Relaxed structures: Al0.3125Ga0.6875As/In0.25Al0.75P on GaAs(001)

Each layer is strained to the substrate's lattice, and an alloy is one quasirandom cell.

A superlattice of the two layers (Al26As24Ga15In7P24), relaxed in r2SCAN:
96
Lattice="7.9917 0 0 0 7.9917 0 0 0 33.3931" pbc="T T T"
Al 4.033 0.002 0.74
Al 7.955 0.002 0.725
Al 7.957 3.994 0.727
Ga 4.038 3.994 0.784
As 1.995 0.003 2.102
As 1.988 3.992 2.12
As 5.998 0.003 2.183
As 6.015 3.991 2.204
Ga 1.997 1.994 3.542
Ga 1.997 5.997 3.534
Al 5.997 1.991 3.593
Ga 5.997 5.997 3.589
As 0.012 1.996 4.978
As 3.985 1.997 4.974
As 0.014 5.995 4.974
As 3.984 5.995 4.97
Ga 0.009 3.998 6.385
Ga 3.988 3.997 6.384
Ga 0.009 7.99 6.385
Ga 3.988 7.99 6.384
As 1.998 0 7.801
As 1.998 3.995 7.804
As 5.995 3.996 7.792
As 5.996 7.991 7.789
Al 1.995 1.996 9.208
Ga 5.996 1.996 9.208
Ga 1.997 5.995 9.205
Ga 5.997 5.995 9.207
As 0.006 1.994 10.629
As 3.991 1.985 10.613
As 0.005 5.997 10.628
As 3.993 6.005 10.612
Al 0.005 3.997 12.032
Ga 3.993 3.998 11.998
Al 0.006 7.99 12.047
Al 3.994 7.99 12.044
As 2.019 3.997 13.435
As 5.976 3.994 13.406
As 5.993 7.99 13.445
As 2.003 7.99 13.472
Al 5.972 2.013 14.83
Ga 5.973 5.975 14.834
Ga 2.027 2.015 14.875
Ga 2.027 5.977 14.879
As 7.97 2.104 16.205
As 7.973 5.894 16.217
As 4.026 1.998 16.306
As 4.026 5.994 16.315
Al 4.035 0.005 17.734
In 7.944 0.007 17.71
Al 4.029 3.991 17.729
Al 7.954 3.992 17.728
P 2.09 0.003 19.033
P 1.994 3.996 18.952
P 5.991 3.986 19.129
P 5.895 0.011 19.213
In 2.01 2.018 20.519
Al 5.976 2.012 20.524
In 2.01 5.977 20.513
Al 5.977 5.982 20.482
P 7.891 1.998 21.938
P 4.112 5.984 21.924
P 7.873 5.994 21.9
P 4.092 2.007 21.964
Al 4.038 4.013 23.231
Al 7.939 4.013 23.227
Al 4.041 7.974 23.236
Al 7.942 7.975 23.231
P 2.002 4.095 24.454
P 1.996 7.894 24.478
P 5.993 -0.001 24.615
P 5.978 3.997 24.591
In 2.017 2.011 25.905
Al 5.977 2.013 25.91
Al 2.013 5.979 25.893
Al 5.98 5.979 25.908
P 7.982 5.897 27.179
P 7.881 2.094 27.272
P 4.009 5.994 27.261
P 4.109 1.996 27.354
Al 4.041 4.015 28.624
Al 7.94 4.018 28.625
Al 4.046 7.971 28.631
In 7.93 7.968 28.638
P 1.995 3.999 29.829
P 2.097 7.99 29.927
P 5.988 4.018 30.041
P 5.882 7.975 30.14
In 2.018 2.026 31.398
Al 5.972 2.021 31.402
In 2.02 5.967 31.406
Al 5.973 5.974 31.434
P 4.097 2.019 32.848
P 7.89 2.001 32.805
P 7.898 5.991 32.819
P 4.091 5.973 32.863
